Relaxed structures: C2/c BiVO4(010) on P41212 SiO2(001)

1 cell of BiVO4(010) on 1 of SiO2(001), with [001] along [100]; the film is strained by −3.1% and −3.2% in the plane and +3.8% along its normal. The learned potential PET-MAD placed the film on the substrate, for up to three pairs of terminations. DFT then relaxed up to 6 Å on each side of the interface, with the rest of the substrate held and the rest of the film rigid, and the same atoms of each slab alone.

The interface (8 Bi, 54 O, 11 Si and 8 V atoms), relaxed in r2SCAN+rVV10:
81
Lattice="4.9536 0 0 0 4.9536 0 0 0 56" pbc="T T F"
O 4.165 1.311 7.053
Si 0.475 0.944 7.797
O 1.103 4.433 7.964
O 1.343 1.916 8.733
Si 1.529 3.457 9.183
O 3.064 3.668 9.62
O 0.587 3.775 10.462
Si 4 3.99 10.895
O 3.791 0.576 11.334
O 3.651 3.046 12.153
Si 3.441 1.513 12.603
O 1.908 1.302 13.053
O 4.385 1.174 13.867
Si 0.964 0.964 14.317
O 1.174 4.385 14.767
O 1.302 1.908 15.581
Si 1.513 3.441 16.031
O 3.046 3.651 16.481
O 0.569 3.779 17.295
Si 3.989 3.989 17.745
O 3.779 0.569 18.195
O 3.651 3.046 19.009
Si 3.441 1.513 19.458
O 1.909 1.232 19.884
O 4.39 1.234 20.734
Si 0.965 0.948 21.163
O 1.038 4.357 21.629
O 1.44 1.882 22.391
Si 1.43 3.419 22.884
O 2.868 3.882 23.421
O 0.376 3.513 24.099
Si 3.939 4.19 24.581
O 4.049 0.799 24.926
O 3.545 3.397 25.974
O 1.261 4.64 26.439
Bi 0.078 1.591 26.625
V 2.552 4.143 27.384
O 3.782 0.358 27.895
O 2.347 2.675 28.133
O 1.475 0.043 29.014
O 4.888 2.611 29.214
Bi 3.123 1.46 30.087
V 0.68 3.875 30.066
O 4.424 4.647 30.981
O 1.929 3.232 31.058
O 1.921 0.809 32.146
O 4.346 2.097 32.145
V 0.655 1.451 33.098
Bi 3.131 3.931 33.089
O 0.001 0.18 34.043
O 1.305 2.725 34.041
O 2.479 0.182 35.129
O 3.78 2.725 35.132
V 3.132 1.451 36.077
Bi 0.656 3.928 36.085
O 4.399 0.809 37.028
O 1.869 2.097 37.031
O 4.398 3.286 38.146
O 1.869 4.573 38.144
Bi 0.654 1.454 39.089
V 3.131 3.928 39.098
O 3.782 0.248 40.04
O 2.478 2.657 40.042
O 1.303 0.248 41.132
O 0.002 2.659 41.128
Bi 3.133 1.451 42.085
V 0.656 3.928 42.076
O 1.922 3.286 43.028
O 4.346 4.573 43.03
O 1.885 0.799 44.176
O 4.38 2.104 44.173
V 0.655 1.454 45.142
Bi 3.131 3.933 45.12
O 4.881 0.185 46.069
O 1.368 2.737 46.059
O 2.345 0.183 47.052
O 3.904 2.749 47.077
V 3.126 1.454 47.993
Bi 0.65 3.939 47.975
O 4.274 0.713 48.947
O 1.969 2.173 48.949

The strained slab of C2/c BiVO4(010) alone (8 Bi, 32 O and 8 V atoms), relaxed in r2SCAN+rVV10:
48
Lattice="4.9536 0 0 0 4.9536 0 0 0 35.84" pbc="T T F"
O 4.14 3.108 6.562
O 1.834 4.576 6.58
Bi 0.623 1.538 7.532
V 3.057 3.955 7.514
O 3.86 0.368 8.314
O 2.295 2.769 8.573
O 4.831 2.726 9.403
O 1.32 0.341 9.465
V 0.666 3.953 10.35
Bi 3.119 1.497 10.383
O 1.894 3.274 11.32
O 4.4 4.575 11.333
O 1.923 0.813 12.482
O 4.347 2.101 12.48
V 0.656 1.456 13.433
Bi 3.132 3.935 13.425
O 0.002 0.184 14.378
O 1.306 2.729 14.376
O 2.48 0.186 15.464
O 3.781 2.729 15.467
V 3.133 1.456 16.412
Bi 0.657 3.932 16.42
O 4.4 0.813 17.363
O 1.87 2.101 17.366
O 4.399 3.29 18.481
O 1.87 4.578 18.48
Bi 0.655 1.458 19.424
V 3.133 3.932 19.433
O 3.783 0.253 20.375
O 2.479 2.661 20.378
O 1.305 0.252 21.467
O 0.003 2.663 21.464
Bi 3.134 1.455 22.42
V 0.657 3.933 22.411
O 1.923 3.29 23.363
O 4.347 4.578 23.366
O 1.886 0.803 24.511
O 4.381 2.108 24.509
V 0.656 1.459 25.477
Bi 3.132 3.938 25.456
O 4.882 0.189 26.405
O 1.369 2.742 26.394
O 2.346 0.187 27.387
O 3.905 2.753 27.412
V 3.127 1.459 28.328
Bi 0.651 3.943 28.31
O 4.275 0.717 29.283
O 1.97 2.177 29.284

The strained slab of C2/c BiVO4(010) alone (8 Bi, 32 O and 8 V atoms), relaxed in r2SCAN+rVV10:
48
Lattice="4.9536 0 0 0 4.9536 0 0 0 35.84" pbc="T T F"
O 4.13 3.074 6.555
O 1.822 4.54 6.569
Bi 0.605 1.503 7.525
V 3.043 3.919 7.504
O 3.842 0.331 8.307
O 2.278 2.732 8.56
O 4.815 2.692 9.4
O 1.3 0.301 9.463
V 0.645 3.917 10.349
Bi 3.099 1.46 10.376
O 1.872 3.234 11.319
O 4.376 4.541 11.331
O 1.905 0.769 12.462
O 4.316 2.071 12.465
V 0.635 1.423 13.409
Bi 3.113 3.9 13.418
O 4.944 0.159 14.364
O 1.278 2.69 14.361
O 2.467 0.159 15.477
O 3.755 2.689 15.479
V 3.112 1.422 16.43
Bi 0.633 3.898 16.422
O 4.384 0.768 17.375
O 1.839 2.072 17.373
O 4.382 3.246 18.461
O 1.839 4.547 18.465
Bi 0.636 1.423 19.417
V 3.112 3.9 19.409
O 3.755 0.213 20.36
O 2.467 2.636 20.363
O 1.278 0.212 21.478
O 4.944 2.636 21.477
Bi 3.11 1.421 22.421
V 0.636 3.899 22.43
O 1.907 3.245 23.375
O 4.315 4.549 23.372
O 1.863 0.761 24.503
O 4.359 2.074 24.505
V 0.636 1.425 25.472
Bi 3.112 3.907 25.456
O 4.861 0.163 26.405
O 1.341 2.712 26.387
O 2.324 0.163 27.374
O 3.879 2.725 27.427
V 3.1 1.423 28.331
Bi 0.63 3.911 28.309
O 4.239 0.668 29.287
O 1.933 2.132 29.284

The interface (8 Bi, 54 O, 11 Si and 8 V atoms), relaxed in r2SCAN+rVV10:
81
Lattice="4.9536 0 0 0 4.9536 0 0 0 56" pbc="T T F"
O 3.043 1.301 6.844
Si 1.907 0.943 7.77
O 1.261 4.457 8.069
O 1.221 1.936 8.841
Si 1.504 3.454 9.316
O 3.039 3.633 9.789
O 0.56 3.786 10.577
Si 3.986 3.989 11.044
O 3.769 0.571 11.487
O 3.651 3.046 12.308
Si 3.441 1.513 12.758
O 1.908 1.302 13.208
O 4.385 1.174 14.022
Si 0.964 0.964 14.472
O 1.174 4.385 14.922
O 1.302 1.908 15.736
Si 1.513 3.441 16.186
O 3.046 3.651 16.636
O 0.569 3.779 17.45
Si 3.989 3.989 17.9
O 3.779 0.569 18.35
O 3.651 3.046 19.164
Si 3.441 1.513 19.614
O 1.901 1.347 20.065
O 4.378 1.133 20.872
Si 0.965 0.975 21.327
O 1.28 4.41 21.765
O 1.228 1.934 22.597
Si 1.507 3.458 23.046
O 3.013 3.57 23.586
O 0.512 3.89 24.247
Si 4.063 3.257 24.766
O 4.14 1.704 25.16
O 3.675 4.077 26.145
O 1.384 2.831 26.636
Bi 0.193 0.942 26.854
V 2.686 3.357 27.556
O 3.905 2.204 28.113
O 2.478 4.828 28.297
O 1.588 2.516 29.222
O 0.059 4.897 29.419
Bi 3.227 1.09 30.286
V 0.783 3.622 30.274
O 4.511 2.847 31.177
O 2.023 4.267 31.275
O 4.439 0.44 32.329
O 2.028 1.741 32.333
V 0.755 1.093 33.277
Bi 3.231 3.57 33.285
O 0.112 2.36 34.228
O 1.4 4.784 34.231
O 2.589 2.359 35.346
O 3.877 4.784 35.345
V 3.231 1.092 36.298
Bi 0.757 3.569 36.289
O 1.96 0.438 37.242
O 4.505 1.743 37.24
O 1.962 2.916 38.329
O 4.505 4.218 38.332
Bi 0.754 1.094 39.285
V 3.232 3.57 39.276
O 3.877 2.307 40.23
O 2.589 4.837 40.228
O 1.4 2.307 41.344
O 0.112 4.836 41.346
Bi 3.234 1.092 42.288
V 0.755 3.569 42.297
O 4.437 2.915 43.242
O 2.028 4.22 43.24
O 4.481 0.431 44.37
O 1.985 1.745 44.372
V 0.754 1.096 45.339
Bi 3.232 3.577 45.323
O 0.049 2.383 46.255
O 1.483 4.788 46.272
O 4.02 4.787 47.241
O 2.465 2.395 47.295
V 3.244 1.093 48.199
Bi 0.76 3.582 48.177
O 2.104 0.338 49.155
O 4.41 1.802 49.151
